Relaxed structures from a DFT study of interstitial O in amorphous Ga-Zn oxide (Ga:Zn = 2:1)

They can include metastable forms and reference structures, such as a clean host or a free molecule. Learned potentials proposed many of the starting structures, and made any amorphous part.

A periodic cell (Ga48O97Zn24), relaxed in r2SCAN:
169
Lattice="12.6909 0 0 0 12.6909 0 0 0 12.6909" pbc="T T T"
Ga 10.456 1.996 0.095
Ga 10.425 11.522 0.125
O 11.61 0.439 0.219
O 3.896 2.331 0.173
O 3.276 6.14 0.285
O 5.37 9.25 0.318
O 8.233 9.871 0.309
Ga 7.699 0.673 0.491
Ga 5.555 3.011 0.456
Ga 7.468 5.542 0.596
O 7.297 7.351 0.593
Zn 0.992 10.403 0.559
Ga 8.944 8.2 0.661
Ga 2.248 2.702 0.833
O 1.159 4.181 0.813
O 2.593 9.158 0.992
O 3.65 12.033 0.951
O 8.899 1.912 1.068
Ga 4.102 10.272 1.145
O 12.329 8.911 1.306
O 11.542 5.809 1.512
O 11.339 2.691 1.596
O 10.095 10.791 1.787
O 1.529 1.337 1.863
Ga 12.327 4.173 1.861
Ga 0.208 7.201 1.858
Zn 5.904 8.171 1.943
O 7.153 12.232 1.851
Ga 3.25 5.722 2.049
Ga 8.178 10.648 2.124
O 0.533 11.504 2.205
O 6.088 3.098 2.279
O 8.075 5.408 2.323
O 9.658 8.109 2.337
Ga 2.853 0.148 2.442
Ga 12.513 0.548 2.39
O 3.292 3.924 2.484
O 1.812 6.729 2.657
Ga 11.109 9.23 2.671
Zn 9.714 2.04 2.829
O 4.602 6.902 2.772
Zn 2.976 8.399 2.946
O 7.112 9.316 2.927
O 4.354 9.848 2.934
O 10.726 0.443 3.014
O 4.309 1.125 3.056
Zn 5.929 0.014 3.217
Ga 7.31 4.075 3.264
Ga 4.544 2.933 3.363
O 12.685 4.206 3.619
Zn 8.994 6.725 3.571
O 12.02 7.596 3.639
O 8.504 2.883 4.018
Ga 0.908 10.811 3.981
O 8.627 11.036 4.007
O 2.503 11.881 3.953
O 1.619 9.11 4.149
O 11.569 10.356 4.117
Ga 10.3 11.761 4.145
O 0.303 1.037 4.206
O 9.994 5.369 4.512
Zn 11.803 5.763 4.518
Zn 5.223 6.424 4.515
Zn 4.037 10.824 4.626
Ga 12.654 2.745 4.675
O 6.572 4.998 4.675
Ga 7.708 9.53 4.672
Ga 0.576 7.923 5.049
O 5.504 12.238 5.014
O 5.122 2.852 5.095
O 8.442 7.891 5.073
Ga 9.46 3.848 5.3
O 10.933 2.703 5.479
O 3.61 5.505 5.498
O 0.683 6.167 5.601
Zn 1.437 0.33 5.657
Zn 4.452 1.194 5.744
O 1.24 3.18 5.894
O 0.783 11.159 5.878
O 10.444 12.313 5.925
Ga 1.96 4.909 5.955
O 6.726 10.041 6.138
Ga 6.404 3.843 6.162
O 5.421 7.423 6.182
O 3.666 9.774 6.176
Zn 11.74 10.323 6.356
O 3.005 0.49 6.638
Ga 10.929 1.25 6.614
O 8.333 4.112 6.707
O 12.674 8.621 6.67
O 9.764 9.734 6.688
Ga 6.336 11.903 6.691
Ga 9.169 7.997 6.76
Ga 5.24 9.18 6.876
Ga 4.424 6.133 7.052
Zn 2.028 10.209 7.133
O 8.035 12.46 7.14
O 12.689 1.122 7.209
O 6.724 2.191 7.195
O 10.509 6.767 7.158
O 5.698 1.136 7.35
Ga 9.494 11.368 7.494
O 5.581 4.76 7.567
Ga 0.983 2.9 7.812
O 2.072 4.504 7.777
Zn 9.057 5.453 7.879
O 5.253 11.219 8.01
O 9.876 1.585 8.091
Ga 11.936 7.635 8.052
Ga 8.069 1.381 8.177
O 8.118 7.263 8.181
O 11.453 11.287 8.156
O 3.328 6.815 8.323
Zn 3.13 0.499 8.531
O 12.08 3.484 8.569
Ga 0.072 12.536 8.566
O 5.333 8.62 8.681
O 1.987 9.186 8.776
O 1.675 11.746 8.852
O 1.977 1.967 9.012
Ga 1.968 5.818 9.032
O 0.261 6.467 9.034
Ga 6.667 7.529 9.305
O 9.092 11.005 9.308
Ga 5.958 4.341 9.356
Ga 3.573 8.458 9.375
Zn 11.103 2.164 9.545
O 11.07 8.426 9.528
O 7.614 3.571 9.606
Zn 11.726 5.055 9.561
O 9.766 5.467 9.719
O 7.394 0.775 9.753
Zn 10.871 10.354 9.788
Ga 5.018 11.291 9.803
O 12.07 0.584 10.111
O 5.913 6.037 10.089
Zn 9.427 7.546 10.099
O 4.252 0.278 10.242
O 4.767 3.229 10.175
Ga 1.885 10.47 10.257
Zn 5.769 1.594 10.431
Zn 2.817 2.979 10.385
O 3.744 10.172 10.464
Ga 8.07 11.927 10.451
O 2.103 4.832 10.61
Ga 8.94 4.084 10.708
O 7.634 8.332 10.653
O 3.458 7.458 10.891
O 6.507 11.031 10.921
O 10.09 2.663 11.126
O 11.921 4.918 11.524
O 1.143 9.233 11.464
Ga 0.393 0.546 11.621
Zn 4.633 5.991 11.609
O 11.265 10.455 11.653
O 1.646 1.889 11.84
Zn 12.004 8.59 11.797
O 1.535 11.802 11.757
Ga 6.795 9.444 11.885
Zn 3.261 0.367 11.971
Ga 1.016 5.26 11.999
O 10.216 7.539 12.12
O 8.905 12.405 12.076
O 6.432 1.619 12.32
Ga 2.38 7.903 12.293
O 8.999 4.954 12.369
Ga 10.684 5.786 12.544
O 5.973 4.73 12.64
O 0.735 6.973 12.618

A periodic cell (Ga48O97Zn24), relaxed in HSE06:
169
Lattice="12.6909 0 0 0 12.6909 0 0 0 12.6909" pbc="T T T"
Ga 10.457 1.994 0.083
Ga 10.418 11.529 0.114
O 11.594 0.438 0.188
O 3.893 2.348 0.184
O 3.28 6.147 0.291
O 5.382 9.266 0.32
O 8.233 9.868 0.312
Ga 7.695 0.67 0.486
Ga 5.552 3.018 0.466
Ga 7.475 5.543 0.605
O 7.303 7.348 0.603
Zn 1.012 10.406 0.562
Ga 8.941 8.203 0.668
Ga 2.235 2.679 0.814
O 1.159 4.16 0.801
O 2.602 9.162 0.988
O 3.641 12.028 0.953
O 8.906 1.892 1.057
Ga 4.107 10.273 1.146
O 12.334 8.912 1.305
O 11.56 5.804 1.508
O 11.326 2.706 1.571
O 10.094 10.799 1.776
O 1.531 1.328 1.87
Ga 12.333 4.165 1.851
Ga 0.214 7.203 1.857
Zn 5.906 8.182 1.946
O 7.162 12.24 1.855
Ga 3.257 5.73 2.052
Ga 8.181 10.655 2.121
O 0.54 11.496 2.22
O 6.086 3.104 2.286
O 8.067 5.406 2.33
O 9.665 8.116 2.337
Ga 2.867 0.152 2.447
Ga 12.539 0.531 2.431
O 3.304 3.946 2.507
O 1.815 6.733 2.648
Ga 11.111 9.239 2.663
Zn 9.728 2.041 2.808
O 4.601 6.911 2.784
Zn 2.98 8.401 2.947
O 7.122 9.326 2.925
O 4.357 9.852 2.929
O 10.751 0.447 3.025
O 4.314 1.133 3.057
Zn 5.942 0.038 3.223
Ga 7.311 4.072 3.269
Ga 4.544 2.942 3.369
O 12.673 4.185 3.608
Zn 9.001 6.726 3.576
O 12.027 7.6 3.628
O 8.519 2.887 4.003
Ga 0.923 10.802 3.989
O 8.639 11.035 4
O 2.51 11.88 3.95
O 11.572 10.357 4.108
Ga 10.307 11.76 4.143
O 0.322 1.048 4.22
O 1.622 9.102 4.158
O 10 5.366 4.514
Zn 11.81 5.759 4.483
Zn 5.206 6.401 4.527
Zn 4.048 10.826 4.623
Ga 12.65 2.747 4.688
O 6.566 4.984 4.677
Ga 7.717 9.534 4.665
Ga 0.567 7.92 5.044
O 5.514 12.239 5.014
O 5.124 2.852 5.096
O 8.439 7.898 5.073
Ga 9.461 3.847 5.295
O 10.93 2.697 5.48
O 3.603 5.496 5.525
O 0.684 6.166 5.58
Zn 1.439 0.321 5.674
Zn 4.465 1.191 5.75
O 1.223 3.192 5.908
O 0.789 11.15 5.877
O 10.444 12.311 5.92
Ga 1.95 4.914 5.966
O 6.718 10.034 6.12
Ga 6.406 3.839 6.168
O 5.403 7.412 6.19
O 3.683 9.782 6.177
Zn 11.74 10.317 6.355
O 3.007 0.51 6.645
Ga 10.928 1.243 6.61
O 8.333 4.113 6.695
O 12.656 8.608 6.661
O 9.755 9.731 6.688
Ga 6.339 11.889 6.684
Ga 9.155 7.999 6.762
Ga 5.245 9.168 6.872
Ga 4.42 6.124 7.069
Zn 2.046 10.205 7.131
O 8.036 12.445 7.128
O 12.681 1.117 7.213
O 6.731 2.172 7.18
O 10.486 6.767 7.157
O 5.726 1.145 7.335
Ga 9.496 11.362 7.489
O 5.582 4.752 7.573
Ga 0.967 2.908 7.82
O 2.048 4.513 7.783
Zn 9.043 5.458 7.879
Ga 11.912 7.629 8.041
O 5.275 11.213 8.012
O 9.869 1.571 8.079
Ga 8.067 1.355 8.161
O 8.102 7.267 8.175
O 11.447 11.283 8.15
O 3.329 6.803 8.344
Zn 3.106 0.507 8.539
O 12.068 3.478 8.578
Ga 0.063 12.527 8.561
O 5.329 8.612 8.675
O 2.003 9.186 8.775
O 1.663 11.742 8.859
O 1.974 1.987 9.012
Ga 1.949 5.826 9.031
O 0.244 6.468 9.017
Ga 6.664 7.534 9.309
O 9.09 11.024 9.3
Ga 5.958 4.348 9.365
Ga 3.579 8.454 9.382
Zn 11.086 2.15 9.538
O 11.045 8.423 9.505
O 7.608 3.592 9.627
Zn 11.721 5.054 9.566
O 7.395 0.781 9.745
O 9.76 5.47 9.721
Zn 10.852 10.34 9.78
Ga 5.02 11.292 9.796
O 12.078 0.585 10.101
O 5.908 6.044 10.085
Zn 9.425 7.536 10.108
O 4.255 0.274 10.241
O 4.769 3.232 10.172
Ga 1.889 10.459 10.255
Zn 5.769 1.596 10.441
Zn 2.821 3.002 10.372
Ga 8.063 11.933 10.443
O 3.746 10.178 10.454
O 2.088 4.845 10.61
Ga 8.941 4.093 10.715
O 7.626 8.33 10.659
O 3.474 7.477 10.908
O 6.51 11.027 10.908
O 10.093 2.678 11.124
O 11.921 4.934 11.529
O 1.147 9.227 11.462
Ga 0.384 0.531 11.615
Zn 4.642 6.003 11.62
O 11.249 10.457 11.645
O 1.656 1.854 11.84
Zn 12.003 8.611 11.832
O 1.523 11.788 11.754
Ga 6.801 9.454 11.885
Zn 3.249 0.352 11.965
Ga 1.012 5.264 12.007
O 10.217 7.54 12.134
O 8.888 12.395 12.07
O 6.426 1.624 12.333
Ga 2.382 7.902 12.298
O 9.003 4.964 12.373
Ga 10.686 5.791 12.552
O 0.744 6.973 12.626
O 5.982 4.731 12.651

A periodic cell (Ga48O97Zn24, charge -1, net moment 1 μB), relaxed in r2SCAN:
169
Lattice="12.6909 0 0 0 12.6909 0 0 0 12.6909" pbc="T T T"
O 5.892 4.614 0.05
Ga 10.52 1.953 0.117
O 3.621 2.208 0.068
Ga 10.275 11.471 0.141
O 11.481 0.299 0.194
O 3.325 6.211 0.192
O 5.437 9.305 0.306
O 8.237 9.864 0.296
Ga 1.866 2.519 0.426
Ga 7.603 0.84 0.573
Ga 7.435 5.391 0.643
O 7.326 7.227 0.587
Zn 1.114 10.459 0.632
Ga 8.91 8.179 0.689
Ga 5.22 2.98 0.795
O 1.311 4.248 0.844
O 2.682 9.178 1.03
O 3.663 12.012 1.004
O 8.97 1.918 1.098
Ga 4.205 10.285 1.237
O 12.373 8.885 1.355
O 11.638 5.793 1.505
O 11.444 2.634 1.595
O 1.437 1.303 1.783
Zn 5.988 8.089 1.845
O 10.032 10.752 1.848
Ga 12.414 4.146 1.857
Ga 3.405 5.745 1.944
Ga 0.304 7.159 1.864
O 7.109 12.328 1.911
Ga 8.085 10.735 2.12
O 6.36 2.517 2.264
O 4.073 4.069 2.261
O 9.67 7.975 2.343
O 0.588 11.491 2.255
Ga 2.818 0.204 2.429
O 7.954 5.205 2.381
Ga 12.531 0.549 2.477
O 1.933 6.686 2.613
Ga 11.114 9.087 2.715
O 4.677 6.962 2.753
O 7.146 9.274 2.832
Zn 9.794 2.048 2.866
O 10.771 0.406 3.048
O 4.108 1.315 3.049
Zn 3.083 8.365 2.982
O 4.406 9.859 3.011
Zn 5.96 0.682 3.189
Ga 7.197 3.784 3.279
Zn 8.948 6.534 3.533
O 12.607 4.168 3.627
O 12.095 7.537 3.635
Ga 3.869 3.018 3.782
Ga 0.965 10.77 3.992
O 8.574 11.003 4.032
O 2.55 11.9 3.974
O 8.524 2.768 4.083
O 11.581 10.281 4.114
Ga 10.277 11.667 4.064
O 1.696 9.083 4.163
O 0.398 1.001 4.297
O 10.047 5.319 4.519
Zn 5.276 6.237 4.452
O 2.267 3.189 4.616
Zn 11.867 5.685 4.646
Ga 7.736 9.42 4.572
Zn 4.16 10.934 4.598
Ga 0.308 2.772 4.726
O 6.639 4.858 4.691
Ga 0.675 7.84 5.017
O 8.385 7.771 5.007
O 5.557 12.424 5.001
O 5.212 2.831 5.055
O 10.953 2.572 5.324
Ga 9.536 3.774 5.285
O 3.678 5.438 5.338
Zn 1.697 0.268 5.581
O 0.856 6.122 5.564
Ga 2.055 4.67 5.829
O 0.843 11.17 5.882
O 10.457 12.18 5.878
O 6.587 9.878 5.97
Zn 4.861 1.284 6.122
O 5.388 7.224 6.148
Ga 6.545 3.755 6.242
O 3.711 9.907 6.205
Zn 11.708 10.256 6.236
O 0.556 3.604 6.371
Ga 10.86 1.181 6.469
Ga 6.37 11.644 6.501
O 0.024 8.6 6.614
O 9.648 9.664 6.615
O 3.138 0.781 6.71
O 8.444 4.058 6.733
Ga 9.101 7.914 6.702
Ga 5.144 8.91 6.696
Ga 4.286 5.922 7.032
O 7.97 12.318 7.02
O 6.484 2.069 7.111
O 10.478 6.726 7.067
Zn 1.961 10.052 7.093
O 12.576 1.024 7.238
Ga 9.489 11.313 7.448
O 5.696 4.799 7.545
O 2.708 4.676 7.71
O 9.731 1.391 7.949
Ga 0.536 2.7 7.936
Zn 9.098 5.409 7.917
O 5.247 11.837 7.919
Ga 7.871 1.282 7.968
Ga 11.864 7.616 7.957
O 8.08 7.219 8.13
O 11.436 11.055 8.076
O 3.357 7.083 8.188
Ga 12.639 12.358 8.496
Zn 3.019 0.581 8.647
O 5.401 8.828 8.578
O 11.783 3.338 8.811
Ga 1.989 6.022 8.82
O 0.216 6.343 8.761
O 1.942 9.249 8.836
O 1.647 11.839 8.852
O 1.907 2.138 8.972
Ga 6.668 7.637 9.24
Ga 6.096 4.465 9.318
Ga 3.635 8.614 9.344
O 9.102 11.114 9.291
O 11.028 8.378 9.439
Zn 10.772 1.884 9.55
Zn 3.043 3.517 9.538
O 7.684 3.659 9.644
Zn 11.751 5.03 9.618
O 7.338 0.85 9.679
Ga 5.079 11.475 9.68
O 9.792 5.518 9.763
Zn 10.791 10.274 9.799
O 11.87 0.332 10.033
O 4.842 3.371 10.044
O 5.929 6.148 10.062
O 4.264 0.412 10.227
Zn 9.443 7.521 10.164
O 3.787 10.349 10.319
Ga 1.911 10.584 10.273
O 2.109 5.054 10.441
Ga 8.071 12.054 10.435
Zn 5.8 1.76 10.525
O 7.649 8.394 10.611
Ga 9.009 4.107 10.76
O 6.514 11.085 10.814
O 3.605 7.655 10.888
O 10.043 2.617 11.17
O 11.989 5.011 11.544
O 1.191 9.389 11.547
Ga 0.195 0.46 11.556
Zn 4.707 6.033 11.579
O 11.139 10.389 11.671
O 1.613 11.979 11.735
O 0.726 2.162 11.772
Ga 6.818 9.542 11.817
Zn 3.449 0.314 12.001
Ga 1.11 5.305 11.965
Zn 12.049 8.659 11.984
O 8.775 12.438 12.119
O 10.228 7.56 12.154
Ga 2.465 7.976 12.28
O 6.212 1.644 12.42
O 9.043 4.957 12.424
Ga 10.722 5.815 12.579
O 0.817 7.039 12.587

A periodic cell (Ga48O97Zn24, charge -1, net moment 1 μB), relaxed in HSE06:
169
Lattice="12.6909 0 0 0 12.6909 0 0 0 12.6909" pbc="T T T"
Ga 10.491 1.945 0.105
O 3.641 2.191 0.119
O 5.895 4.618 0.069
Ga 10.271 11.476 0.135
O 11.468 0.309 0.163
O 3.318 6.196 0.185
O 5.443 9.322 0.313
O 8.235 9.855 0.303
Ga 1.883 2.504 0.433
Ga 7.594 0.824 0.578
Ga 7.444 5.39 0.642
O 7.332 7.224 0.593
Zn 1.138 10.464 0.625
Ga 8.912 8.175 0.694
Ga 5.227 2.989 0.823
O 1.293 4.221 0.81
O 2.685 9.171 1.021
O 3.647 11.996 1.042
O 8.96 1.895 1.097
Ga 4.202 10.273 1.252
O 12.371 8.883 1.352
O 11.645 5.795 1.489
O 11.419 2.657 1.552
O 1.429 1.289 1.786
Ga 12.407 4.143 1.826
Ga 0.309 7.158 1.846
Zn 5.994 8.093 1.844
O 10.022 10.766 1.839
Ga 3.414 5.749 1.94
O 7.1 12.325 1.919
Ga 8.084 10.736 2.12
O 6.351 2.536 2.294
O 4.055 4.07 2.274
O 9.665 7.984 2.348
O 0.593 11.479 2.278
O 7.978 5.194 2.364
Ga 2.819 0.211 2.457
Ga 12.547 0.526 2.506
O 1.932 6.685 2.594
O 4.681 6.959 2.747
Ga 11.115 9.079 2.712
O 7.137 9.29 2.838
Zn 9.801 2.051 2.852
O 10.784 0.406 3.046
Zn 3.082 8.35 2.985
O 4.39 9.851 3.019
O 4.103 1.317 3.074
Zn 5.957 0.698 3.204
Ga 7.206 3.805 3.294
O 12.616 4.157 3.59
Zn 8.931 6.529 3.552
O 12.099 7.539 3.619
Ga 3.881 3.027 3.804
Ga 0.969 10.749 3.998
O 8.576 11.005 4.027
O 2.536 11.91 4.005
O 8.537 2.775 4.073
O 11.57 10.276 4.107
Ga 10.275 11.666 4.055
O 1.697 9.07 4.179
O 0.388 1.025 4.299
O 10.049 5.321 4.526
Zn 5.287 6.224 4.453
O 2.273 3.181 4.641
Zn 11.87 5.674 4.597
Ga 7.726 9.435 4.572
Zn 4.155 10.924 4.604
Ga 0.314 2.794 4.715
O 6.702 4.905 4.69
Ga 0.659 7.83 5.008
O 8.386 7.799 5.011
O 5.542 12.413 5.035
O 5.196 2.861 5.077
O 10.951 2.583 5.334
Ga 9.528 3.779 5.285
O 3.659 5.472 5.333
O 0.845 6.119 5.541
Zn 1.622 0.239 5.584
Ga 2.053 4.685 5.818
O 0.834 11.141 5.885
O 10.443 12.191 5.869
O 6.585 9.882 5.983
Zn 4.959 1.309 6.136
Ga 6.536 3.791 6.215
O 5.385 7.23 6.15
O 3.714 9.9 6.217
Zn 11.686 10.245 6.235
O 0.543 3.62 6.356
Ga 10.86 1.184 6.46
Ga 6.359 11.636 6.527
O 0.027 8.594 6.612
O 9.644 9.678 6.627
O 3.146 0.75 6.742
O 8.448 4.063 6.736
Ga 9.086 7.936 6.705
Ga 5.146 8.904 6.703
Ga 4.277 5.937 7.021
O 7.954 12.323 7.037
O 6.515 2.105 7.121
O 10.461 6.753 7.064
Zn 1.942 9.966 7.064
O 12.588 1.01 7.22
Ga 9.483 11.329 7.446
O 5.68 4.807 7.537
O 2.692 4.712 7.694
O 9.741 1.39 7.945
Ga 0.542 2.696 7.901
Zn 9.094 5.431 7.897
O 5.217 11.861 7.933
Ga 7.881 1.295 7.975
Ga 11.848 7.62 7.953
O 8.072 7.235 8.13
O 11.428 11.066 8.07
O 3.357 7.092 8.193
Ga 12.628 12.356 8.497
O 5.401 8.829 8.583
O 0.204 6.353 8.748
Zn 3.017 0.525 8.78
O 2.022 2.153 8.773
O 11.843 3.317 8.843
Ga 1.976 6.045 8.806
O 1.949 9.247 8.838
O 1.622 11.845 8.905
Ga 6.663 7.635 9.245
Ga 6.09 4.463 9.302
O 9.102 11.135 9.286
O 11.012 8.382 9.427
Ga 3.638 8.611 9.352
Zn 10.784 1.885 9.55
Zn 3.049 3.558 9.489
Zn 11.756 5.028 9.611
O 7.337 0.851 9.678
O 7.667 3.663 9.664
O 9.795 5.508 9.748
Ga 5.087 11.461 9.694
Zn 10.773 10.271 9.792
O 11.885 0.34 10.032
O 4.838 3.369 10.026
O 5.925 6.143 10.051
Zn 9.44 7.512 10.164
O 4.289 0.388 10.286
O 3.783 10.346 10.312
Ga 1.906 10.557 10.281
O 2.09 5.061 10.416
Ga 8.067 12.059 10.432
Zn 5.811 1.778 10.547
O 7.64 8.381 10.619
Ga 9.006 4.111 10.751
O 6.528 11.066 10.8
O 3.615 7.66 10.899
O 10.037 2.623 11.162
O 11.989 5.014 11.538
O 1.188 9.361 11.54
Ga 0.202 0.44 11.561
Zn 4.715 6.029 11.582
O 0.865 2.096 11.708
O 11.129 10.396 11.665
Ga 6.825 9.535 11.824
O 1.6 11.937 11.767
Zn 3.449 0.306 12.049
Ga 1.111 5.301 11.954
Zn 12.041 8.673 11.993
O 8.761 12.429 12.118
O 10.227 7.557 12.158
Ga 2.462 7.964 12.28
O 6.221 1.656 12.439
O 9.043 4.967 12.406
Ga 10.723 5.814 12.571
O 0.821 7.026 12.585

A periodic cell (Ga48O97Zn24, charge -2), relaxed in r2SCAN:
169
Lattice="12.6909 0 0 0 12.6909 0 0 0 12.6909" pbc="T T T"
O 3.599 2.212 0.043
O 5.893 4.606 0.037
Ga 10.535 1.954 0.107
Ga 10.26 11.469 0.14
O 11.465 0.287 0.191
O 3.35 6.228 0.206
O 5.433 9.3 0.309
O 8.23 9.858 0.299
Ga 1.845 2.513 0.419
Ga 7.593 0.848 0.581
Ga 7.43 5.383 0.642
O 7.32 7.222 0.595
Zn 1.117 10.463 0.633
Ga 8.904 8.176 0.703
Ga 5.207 2.976 0.801
O 1.311 4.251 0.843
O 2.677 9.176 1.034
O 3.652 12 0.983
O 8.976 1.916 1.079
Ga 4.202 10.28 1.241
O 12.366 8.875 1.357
O 11.642 5.794 1.5
O 11.434 2.643 1.594
O 1.433 1.286 1.771
O 10.025 10.746 1.845
Ga 12.414 4.146 1.858
Ga 0.311 7.156 1.869
Zn 5.985 8.095 1.856
O 7.112 12.337 1.922
Ga 3.421 5.745 1.952
Ga 8.083 10.744 2.126
O 6.385 2.523 2.248
O 4.093 4.066 2.244
O 0.57 11.475 2.259
Ga 2.829 0.206 2.414
O 7.97 5.188 2.367
O 9.668 7.963 2.352
Ga 12.536 0.538 2.491
O 1.941 6.68 2.614
Ga 11.112 9.077 2.724
O 4.686 6.96 2.771
O 7.154 9.276 2.837
Zn 9.791 2.054 2.853
O 10.768 0.406 3.046
O 4.121 1.329 2.991
Zn 3.092 8.362 2.998
O 4.412 9.852 3.011
Zn 5.976 0.716 3.236
Ga 7.185 3.794 3.299
Zn 8.921 6.516 3.548
O 12.587 4.162 3.628
O 12.101 7.53 3.637
Ga 3.897 3.011 3.778
O 2.56 11.894 3.948
Ga 0.981 10.773 3.998
O 8.576 11.01 4.036
O 8.527 2.767 4.077
O 11.571 10.274 4.117
Ga 10.28 11.669 4.069
O 1.691 9.075 4.161
O 0.41 0.999 4.289
O 2.272 3.235 4.55
O 10.046 5.323 4.532
Zn 5.31 6.24 4.47
Ga 7.742 9.427 4.58
Zn 4.179 10.958 4.596
Ga 0.335 2.768 4.714
O 6.714 4.913 4.701
Zn 11.868 5.681 4.651
O 5.263 2.803 4.999
Ga 0.675 7.836 5.029
O 8.395 7.779 5.01
O 5.573 12.413 4.984
O 10.959 2.578 5.327
Ga 9.534 3.77 5.285
O 3.689 5.452 5.35
Zn 1.737 0.283 5.588
O 0.861 6.115 5.569
Ga 2.074 4.665 5.82
O 0.847 11.17 5.875
O 10.462 12.187 5.88
O 6.605 9.884 5.982
Zn 4.841 1.309 6.154
Ga 6.532 3.754 6.203
O 5.4 7.241 6.166
O 3.715 9.903 6.19
Zn 11.719 10.264 6.24
O 0.598 3.574 6.366
Ga 10.862 1.191 6.475
Ga 6.377 11.664 6.49
O 0.004 8.591 6.612
O 9.642 9.669 6.621
O 3.12 0.833 6.713
O 8.45 4.036 6.741
Ga 9.102 7.919 6.707
Ga 5.154 8.931 6.704
Ga 4.297 5.935 7.036
O 7.976 12.339 7.014
O 6.478 2.087 7.126
O 10.474 6.725 7.075
Zn 1.992 10.112 7.108
O 12.566 1.026 7.251
Ga 9.486 11.323 7.446
O 5.698 4.797 7.529
O 2.707 4.66 7.719
Ga 0.566 2.688 7.944
Zn 9.092 5.4 7.907
O 5.271 11.781 7.923
Ga 7.87 1.303 7.968
O 9.731 1.393 7.956
Ga 11.863 7.614 7.962
O 8.081 7.219 8.135
O 11.43 11.057 8.079
O 3.357 7.07 8.201
Ga 12.636 12.36 8.5
Zn 3.014 0.597 8.601
O 5.396 8.822 8.588
O 11.787 3.348 8.779
Ga 1.991 6.003 8.824
O 0.219 6.346 8.771
O 1.947 9.249 8.828
O 1.638 11.827 8.85
O 1.866 2.117 9.056
Ga 6.662 7.629 9.24
Ga 6.096 4.45 9.297
Ga 3.63 8.608 9.346
O 9.091 11.112 9.289
O 11.024 8.376 9.443
Zn 10.79 1.897 9.54
Zn 3.04 3.491 9.534
O 7.686 3.655 9.639
Zn 11.746 5.025 9.607
O 7.335 0.854 9.679
Ga 5.07 11.469 9.678
O 9.788 5.518 9.757
Zn 10.782 10.274 9.797
O 11.856 0.326 10.036
O 4.842 3.369 10.039
O 5.927 6.134 10.052
O 4.258 0.407 10.214
Zn 9.437 7.517 10.164
O 3.78 10.344 10.331
Ga 1.907 10.582 10.269
Ga 8.059 12.054 10.433
Zn 5.787 1.751 10.521
O 2.115 5.05 10.453
O 7.641 8.385 10.614
Ga 9.009 4.105 10.754
O 6.506 11.082 10.82
O 3.607 7.65 10.891
O 10.05 2.623 11.162
O 11.979 5.022 11.535
Ga 0.181 0.46 11.556
Zn 4.709 6.017 11.573
O 1.188 9.391 11.55
O 11.124 10.383 11.67
O 1.603 11.987 11.732
O 0.637 2.175 11.82
Ga 6.814 9.538 11.819
Zn 3.446 0.312 11.985
Ga 1.097 5.3 11.962
Zn 12.045 8.663 11.991
O 8.759 12.432 12.119
O 10.22 7.562 12.159
Ga 2.473 7.97 12.287
O 6.192 1.634 12.421
O 9.039 4.96 12.414
Ga 10.715 5.817 12.581
O 0.825 7.035 12.59
